Relaxed structures: Fm-3m K2O(111) on P63/mmc MoTe2(0001)

4 cells of K2O(111) on 7 of MoTe2(0001), with [1-10] along [5-4-10]; the film is strained by +4.8% and +4.8% in the plane and −4.7% along its normal. The learned potential PET-MAD placed the film on the substrate, for up to three pairs of terminations. DFT then relaxed up to 6 Å on each side of the interface, with the rest of the substrate held and the rest of the film rigid, and the same atoms of each slab alone.

The interface (40 K, 28 Mo, 20 O and 56 Te atoms), relaxed in r2SCAN+rVV10:
144
Lattice="-1.7729 9.2123 0 -7.0916 -6.1415 0 0 0 57.6" pbc="T T F"
Te -7.097 -2.047 6.878
Te -3.551 -2.047 6.878
Te -5.324 1.024 6.878
Te -1.778 1.024 6.878
Te -7.097 4.094 6.878
Te -3.551 4.094 6.878
Te -1.778 7.165 6.878
Mo -7.099 -4.094 8.668
Mo -5.326 -1.023 8.668
Mo -1.78 -1.023 8.668
Mo -7.099 2.048 8.668
Mo -3.553 2.048 8.668
Mo -5.326 5.119 8.668
Mo -1.78 5.119 8.668
Te -7.098 -2.047 10.461
Te -3.552 -2.047 10.461
Te -5.325 1.023 10.461
Te -1.779 1.023 10.461
Te -7.098 4.094 10.461
Te -3.552 4.094 10.461
Te -1.779 7.165 10.461
Te -7.092 -4.094 13.939
Te -5.319 -1.024 13.939
Te -1.773 -1.024 13.939
Te -7.092 2.047 13.939
Te -3.546 2.047 13.939
Te -5.319 5.118 13.939
Te -1.773 5.118 13.939
Mo -7.092 -2.047 15.735
Mo -3.546 -2.047 15.735
Mo -5.319 1.024 15.735
Mo -1.773 1.024 15.735
Mo -7.092 4.094 15.735
Mo -3.546 4.094 15.735
Mo -1.773 7.165 15.735
Te -7.092 -4.094 17.53
Te -5.319 -1.024 17.53
Te -1.773 -1.024 17.53
Te -7.092 2.047 17.53
Te -3.546 2.047 17.53
Te -5.319 5.118 17.53
Te -1.773 5.118 17.53
Te -7.092 -2.047 21.059
Te -3.546 -2.047 21.059
Te -5.319 1.024 21.059
Te -1.773 1.024 21.059
Te -7.092 4.094 21.059
Te -3.546 4.094 21.059
Te -1.773 7.165 21.059
Mo -7.092 -4.094 22.854
Mo -5.319 -1.024 22.854
Mo -1.773 -1.024 22.854
Mo -7.092 2.047 22.854
Mo -3.546 2.047 22.854
Mo -5.319 5.118 22.854
Mo -1.773 5.118 22.854
Te -7.092 -2.047 24.65
Te -3.546 -2.047 24.65
Te -5.319 1.024 24.65
Te -1.773 1.024 24.65
Te -7.092 4.094 24.65
Te -3.546 4.094 24.65
Te -1.773 7.165 24.65
Te -7.068 -4.098 28.12
Te -5.3 -1.034 28.118
Te -1.758 -1.041 28.119
Te -7.078 2.044 28.119
Te -3.538 2.044 28.119
Te -5.304 5.108 28.129
Te -1.76 5.106 28.117
Mo -3.534 -2.062 29.923
Mo -7.076 -2.047 29.913
Mo -5.314 1.009 29.912
Mo -1.757 1.014 29.901
Mo -7.074 4.084 29.926
Mo -3.53 4.09 29.923
Mo -1.75 7.147 29.912
Te -7.094 -4.093 31.689
Te -5.301 -1.032 31.712
Te -1.741 -1.025 31.683
Te -7.078 2.036 31.713
Te -3.533 2.02 31.682
Te -5.301 5.109 31.73
Te -1.756 5.109 31.715
K -5.966 -4.728 34.937
K -7.005 -0.061 34.915
K -2.62 -1.623 34.989
K -3.401 3.104 34.983
O -5.185 -2.133 35.958
O -1.666 0.954 35.976
O -6.076 2.522 35.96
O -2.532 5.57 35.956
K -4.324 0.484 36.678
K -0.719 3.475 36.677
K -5.186 5.058 36.745
K -1.681 8.133 36.692
K -5.194 -2.091 38.542
K -6.094 2.495 38.545
K -2.505 5.562 38.538
K -1.662 0.965 38.55
O -4.316 0.457 39.378
O -0.755 3.521 39.376
O -5.189 5.061 39.389
O -1.649 8.128 39.381
K -6.08 -4.665 40.205
K -2.534 -1.594 40.205
K -6.967 -0.058 40.205
K -3.421 3.012 40.205
K -4.307 0.454 42.009
K -0.761 3.525 42.009
K -5.194 5.06 42.009
K -1.648 8.131 42.009
O -6.079 -4.669 42.848
O -2.533 -1.598 42.848
O -6.966 -0.063 42.848
O -3.42 3.008 42.848
K -5.194 -2.106 43.688
K -1.648 0.965 43.688
K -6.08 2.501 43.688
K -2.534 5.571 43.688
K -6.08 -4.664 45.492
K -2.534 -1.593 45.492
K -6.966 -0.058 45.492
K -3.421 3.013 45.492
O -5.193 -2.111 46.319
O -1.647 0.96 46.319
O -6.08 2.495 46.319
O -2.534 5.566 46.319
K -4.313 0.451 47.149
K -0.767 3.522 47.149
K -5.2 5.057 47.149
K -1.654 8.128 47.149
K -5.197 -2.106 48.966
K -1.651 0.964 48.966
K -6.084 2.5 48.966
K -2.538 5.571 48.966
O -4.318 0.447 49.806
O -0.772 3.518 49.806
O -5.205 5.053 49.806
O -1.659 8.124 49.806
K -6.087 -4.67 50.774
K -2.542 -1.599 50.774
K -6.974 -0.064 50.774
K -3.428 3.007 50.774

The strained slab of Fm-3m K2O(111) alone (40 K and 20 O atoms), relaxed in r2SCAN+rVV10:
60
Lattice="-1.7729 9.2123 0 -7.0916 -6.1415 0 0 0 30.24" pbc="T T F"
K -6.077 -4.662 7.247
K -2.531 -1.591 7.247
K -6.963 -0.055 7.247
K -3.417 3.015 7.247
O -5.191 -2.104 8.164
O -1.645 0.967 8.164
O -6.077 2.502 8.164
O -2.532 5.573 8.164
K -4.305 0.456 8.993
K -0.759 3.526 8.993
K -5.191 5.062 8.993
K -1.646 8.133 8.993
K -5.192 -2.102 10.802
K -1.646 0.969 10.802
K -6.079 2.505 10.802
K -2.533 5.575 10.802
O -4.306 0.459 11.639
O -0.76 3.53 11.639
O -5.193 5.065 11.639
O -1.647 8.136 11.639
K -6.08 -4.659 12.477
K -2.534 -1.588 12.477
K -6.966 -0.052 12.477
K -3.42 3.018 12.477
K -4.307 0.46 14.281
K -0.761 3.531 14.281
K -5.193 5.066 14.281
K -1.647 8.137 14.281
O -6.079 -4.663 15.12
O -2.533 -1.592 15.12
O -6.965 -0.057 15.12
O -3.42 3.014 15.12
K -5.193 -2.1 15.96
K -1.647 0.971 15.96
K -6.08 2.507 15.96
K -2.534 5.577 15.96
K -6.08 -4.658 17.764
K -2.534 -1.587 17.764
K -6.966 -0.052 17.764
K -3.42 3.019 17.764
O -5.193 -2.105 18.592
O -1.647 0.966 18.592
O -6.079 2.501 18.592
O -2.534 5.572 18.592
K -4.313 0.457 19.421
K -0.767 3.528 19.421
K -5.199 5.063 19.421
K -1.653 8.134 19.421
K -5.197 -2.1 21.239
K -1.651 0.97 21.239
K -6.083 2.506 21.239
K -2.538 5.576 21.239
O -4.318 0.453 22.078
O -0.772 3.524 22.078
O -5.204 5.059 22.078
O -1.658 8.13 22.078
K -6.087 -4.664 23.047
K -2.541 -1.593 23.047
K -6.973 -0.058 23.047
K -3.428 3.013 23.047
